Relaxed surfaces of Ti3N4Mg4 (P-3m1)

Miller indices refer to the conventional cell with roughly a = 3.0 Å, c = 17.7 Å. A slab's termination, or an adsorbate's site, needn't be the most stable one. Unless it was free, the lattice is the bulk crystal's, which may come from another functional.

A (0001) slab (4 Mg, 4 N and 3 Ti atoms), relaxed in r2SCAN with the first 6 atoms held:
11
Lattice="3.0382 0 0 -1.5191 2.6312 0 0 0 29.575" pbc="T T F"
N 1.519 0.877 10.947
Ti 0 0 12.166
N 0 1.754 13.385
Ti 1.519 0.877 14.57
N 0 0 15.771
Mg 0 1.754 16.982
Mg 1.519 0.877 7.33
N 0 0 8.548
Ti 0 1.754 9.747
Mg 1.519 0.877 19.7
Mg 0 1.754 22.381

A (0001) slab with Cl added as an adsorbate (1 Cl, 12 Mg, 12 N and 9 Ti atoms), relaxed in r2SCAN with the first 24 atoms held:
34
Lattice="0 5.2624 0 -4.5573 2.6312 0 0 0 29.575" pbc="T T F"
Mg -3.038 1.754 5.944
Mg 0 1.754 5.944
Mg -1.519 4.385 5.944
Mg -1.519 0.877 8.625
Mg -3.038 3.508 8.625
Mg 0 3.508 8.625
Mg -3.038 1.754 11.343
Mg 0 1.754 11.343
Mg -1.519 4.385 11.343
N 0 0 12.554
N -1.519 2.631 12.554
N -3.038 5.262 12.554
Ti -1.519 0.877 13.755
Ti -3.038 3.508 13.755
Ti 0 3.508 13.755
N -3.038 1.754 14.94
N 0 1.754 14.94
N -1.519 4.385 14.94
Ti 0 0 16.159
Ti -1.519 2.631 16.159
Ti -3.038 5.262 16.159
N -1.519 0.877 17.378
N -3.038 3.508 17.378
N 0 3.508 17.378
Ti 0 1.754 18.543
Ti -1.519 4.385 18.543
Ti -3.038 1.754 18.56
N -0.012 0.007 19.798
N -1.507 2.638 19.798
N -3.038 5.249 19.798
Mg -1.539 0.889 20.917
Mg -3.038 3.485 20.917
Mg -4.537 6.151 20.917
Cl -3.038 1.754 22.735

A (0001) slab with Cl added as an adsorbate (1 Cl, 12 Mg, 12 N and 9 Ti atoms), relaxed in r2SCAN with the first 24 atoms held:
34
Lattice="0 5.2624 0 -4.5573 2.6312 0 0 0 29.575" pbc="T T F"
Mg -3.038 1.754 5.944
Mg 0 1.754 5.944
Mg -1.519 4.385 5.944
Mg -1.519 0.877 8.625
Mg -3.038 3.508 8.625
Mg 0 3.508 8.625
Mg -3.038 1.754 11.343
Mg 0 1.754 11.343
Mg -1.519 4.385 11.343
N 0 0 12.554
N -1.519 2.631 12.554
N -3.038 5.262 12.554
Ti -1.519 0.877 13.755
Ti -3.038 3.508 13.755
Ti 0 3.508 13.755
N -3.038 1.754 14.94
N 0 1.754 14.94
N -1.519 4.385 14.94
Ti 0 0 16.159
Ti -1.519 2.631 16.159
Ti -3.038 5.262 16.159
N -1.519 0.877 17.378
N -3.038 3.508 17.378
N 0 3.508 17.378
Ti -3.038 1.754 18.541
Ti 0 1.754 18.541
Ti -1.519 4.385 18.541
N 0 0 19.738
N -1.519 2.631 19.847
N -3.038 5.262 19.847
Mg -1.483 0.856 20.904
Mg -3.074 3.488 20.904
Mg 0 3.549 20.904
Cl 0 0 22.8

A (0001) slab with Cl added as an adsorbate (1 Cl, 12 Mg, 12 N and 9 Ti atoms), relaxed in r2SCAN with the first 24 atoms held:
34
Lattice="0 5.2624 0 -4.5573 2.6312 0 0 0 29.575" pbc="T T F"
Mg -3.038 1.754 5.944
Mg 0 1.754 5.944
Mg -1.519 4.385 5.944
Mg -1.519 0.877 8.625
Mg -3.038 3.508 8.625
Mg 0 3.508 8.625
Mg -3.038 1.754 11.343
Mg 0 1.754 11.343
Mg -1.519 4.385 11.343
N 0 0 12.554
N -1.519 2.631 12.554
N -3.038 5.262 12.554
Ti -1.519 0.877 13.755
Ti -3.038 3.508 13.755
Ti 0 3.508 13.755
N -3.038 1.754 14.94
N 0 1.754 14.94
N -1.519 4.385 14.94
Ti 0 0 16.159
Ti -1.519 2.631 16.159
Ti -3.038 5.262 16.159
N -1.519 0.877 17.378
N -3.038 3.508 17.378
N 0 3.508 17.378
Ti -0.006 1.758 18.543
Ti -1.513 4.389 18.543
Ti -3.038 7.01 18.543
N -1.509 2.625 19.815
N -3.038 5.274 19.815
N -0.01 5.256 19.815
Mg -1.519 0.877 20.911
Mg -3.038 3.508 20.851
Mg 0 3.508 20.911
Cl -3.038 3.508 23.095

A (0001) slab with OH added as an adsorbate (1 H, 12 Mg, 12 N, 1 O and 9 Ti atoms), relaxed in r2SCAN with the first 24 atoms held:
35
Lattice="0 5.2624 0 -4.5573 2.6312 0 0 0 29.575" pbc="T T F"
Mg -3.038 1.754 5.944
Mg 0 1.754 5.944
Mg -1.519 4.385 5.944
Mg -1.519 0.877 8.625
Mg -3.038 3.508 8.625
Mg 0 3.508 8.625
Mg -3.038 1.754 11.343
Mg 0 1.754 11.343
Mg -1.519 4.385 11.343
N 0 0 12.554
N -1.519 2.631 12.554
N -3.038 5.262 12.554
Ti -1.519 0.877 13.755
Ti -3.038 3.508 13.755
Ti 0 3.508 13.755
N -3.038 1.754 14.94
N 0 1.754 14.94
N -1.519 4.385 14.94
Ti 0 0 16.159
Ti -1.519 2.631 16.159
Ti -3.038 5.262 16.159
N -1.519 0.877 17.378
N -3.038 3.508 17.378
N 0 3.508 17.378
Ti -3.038 1.754 18.551
Ti 0 1.754 18.573
Ti -1.519 4.385 18.572
N -0.024 0.014 19.776
N -1.495 2.645 19.776
N -3.038 5.235 19.775
Mg -1.575 0.91 20.97
Mg -3.038 3.443 20.97
Mg -4.501 6.172 20.97
O -3.038 1.754 22.124
H -3.038 7.016 23.082

A (0001) slab with OH added as an adsorbate (1 H, 12 Mg, 12 N, 1 O and 9 Ti atoms), relaxed in r2SCAN with the first 24 atoms held:
35
Lattice="0 5.2624 0 -4.5573 2.6312 0 0 0 29.575" pbc="T T F"
Mg -3.038 1.754 5.944
Mg 0 1.754 5.944
Mg -1.519 4.385 5.944
Mg -1.519 0.877 8.625
Mg -3.038 3.508 8.625
Mg 0 3.508 8.625
Mg -3.038 1.754 11.343
Mg 0 1.754 11.343
Mg -1.519 4.385 11.343
N 0 0 12.554
N -1.519 2.631 12.554
N -3.038 5.262 12.554
Ti -1.519 0.877 13.755
Ti -3.038 3.508 13.755
Ti 0 3.508 13.755
N -3.038 1.754 14.94
N 0 1.754 14.94
N -1.519 4.385 14.94
Ti 0 0 16.159
Ti -1.519 2.631 16.159
Ti -3.038 5.262 16.159
N -1.519 0.877 17.378
N -3.038 3.508 17.378
N 0 3.508 17.378
Ti -3.038 1.756 18.56
Ti -0.002 1.753 18.56
Ti -1.517 4.384 18.56
N -3.038 5.262 19.665
N -4.557 2.631 19.848
N -1.52 2.631 19.848
Mg -3.038 3.586 20.966
Mg -4.49 6.1 20.966
Mg -1.586 6.1 20.966
O -3.038 5.265 22.206
H -3.038 5.28 23.169

A (0001) slab (12 Mg, 12 N and 9 Ti atoms), relaxed in HSE06+D4 with the first 24 atoms held:
33
Lattice="0 5.2624 0 -4.5573 2.6312 0 0 0 29.575" pbc="T T F"
Mg -3.038 1.754 5.944
Mg 0 1.754 5.944
Mg -1.519 4.385 5.944
Mg -1.519 0.877 8.625
Mg -3.038 3.508 8.625
Mg 0 3.508 8.625
Mg -3.038 1.754 11.343
Mg 0 1.754 11.343
Mg -1.519 4.385 11.343
N 0 0 12.554
N -1.519 2.631 12.554
N -3.038 5.262 12.554
Ti -1.519 0.877 13.755
Ti -3.038 3.508 13.755
Ti 0 3.508 13.755
N -3.038 1.754 14.94
N 0 1.754 14.94
N -1.519 4.385 14.94
Ti 0 0 16.159
Ti -1.519 2.631 16.159
Ti -3.038 5.262 16.159
N -1.519 0.877 17.378
N -3.038 3.508 17.378
N 0 3.508 17.378
Ti -3.038 1.754 18.525
Ti 0 1.754 18.525
Ti -1.519 4.385 18.525
N 0 0 19.714
N -1.519 2.631 19.714
N -3.038 5.262 19.714
Mg -1.519 0.877 20.919
Mg -3.038 3.508 20.919
Mg 0 3.508 20.919

A (0001) slab with Cl added as an adsorbate (1 Cl, 12 Mg, 12 N and 9 Ti atoms), relaxed in HSE06+D4 with the first 24 atoms held:
34
Lattice="0 5.2624 0 -4.5573 2.6312 0 0 0 29.575" pbc="T T F"
Mg -3.038 1.754 5.944
Mg 0 1.754 5.944
Mg -1.519 4.385 5.944
Mg -1.519 0.877 8.625
Mg -3.038 3.508 8.625
Mg 0 3.508 8.625
Mg -3.038 1.754 11.343
Mg 0 1.754 11.343
Mg -1.519 4.385 11.343
N 0 0 12.554
N -1.519 2.631 12.554
N -3.038 5.262 12.554
Ti -1.519 0.877 13.755
Ti -3.038 3.508 13.755
Ti 0 3.508 13.755
N -3.038 1.754 14.94
N 0 1.754 14.94
N -1.519 4.385 14.94
Ti 0 0 16.159
Ti -1.519 2.631 16.159
Ti -3.038 5.262 16.159
N -1.519 0.877 17.378
N -3.038 3.508 17.378
N 0 3.508 17.378
Ti -3.038 1.754 18.5
Ti 0 1.754 18.479
Ti -1.519 4.385 18.479
N -0.012 0.007 19.727
N -1.507 2.638 19.727
N -3.038 5.248 19.727
Mg -1.54 0.889 20.828
Mg -3.038 3.484 20.828
Mg -4.536 6.152 20.828
Cl -3.038 1.754 22.631

A (0001) slab with OH added as an adsorbate (1 H, 12 Mg, 12 N, 1 O and 9 Ti atoms), relaxed in HSE06+D4 with the first 24 atoms held:
35
Lattice="0 5.2624 0 -4.5573 2.6312 0 0 0 29.575" pbc="T T F"
Mg -3.038 1.754 5.944
Mg 0 1.754 5.944
Mg -1.519 4.385 5.944
Mg -1.519 0.877 8.625
Mg -3.038 3.508 8.625
Mg 0 3.508 8.625
Mg -3.038 1.754 11.343
Mg 0 1.754 11.343
Mg -1.519 4.385 11.343
N 0 0 12.554
N -1.519 2.631 12.554
N -3.038 5.262 12.554
Ti -1.519 0.877 13.755
Ti -3.038 3.508 13.755
Ti 0 3.508 13.755
N -3.038 1.754 14.94
N 0 1.754 14.94
N -1.519 4.385 14.94
Ti 0 0 16.159
Ti -1.519 2.631 16.159
Ti -3.038 5.262 16.159
N -1.519 0.877 17.378
N -3.038 3.508 17.378
N 0 3.508 17.378
Ti -3.038 1.754 18.499
Ti 0 1.754 18.525
Ti -1.519 4.385 18.525
N -0.024 0.014 19.704
N -1.495 2.645 19.704
N -3.038 5.235 19.703
Mg -1.575 0.909 20.91
Mg -3.038 3.444 20.911
Mg -4.501 6.172 20.91
O -3.038 1.755 22.045
H -3.038 1.754 23.001
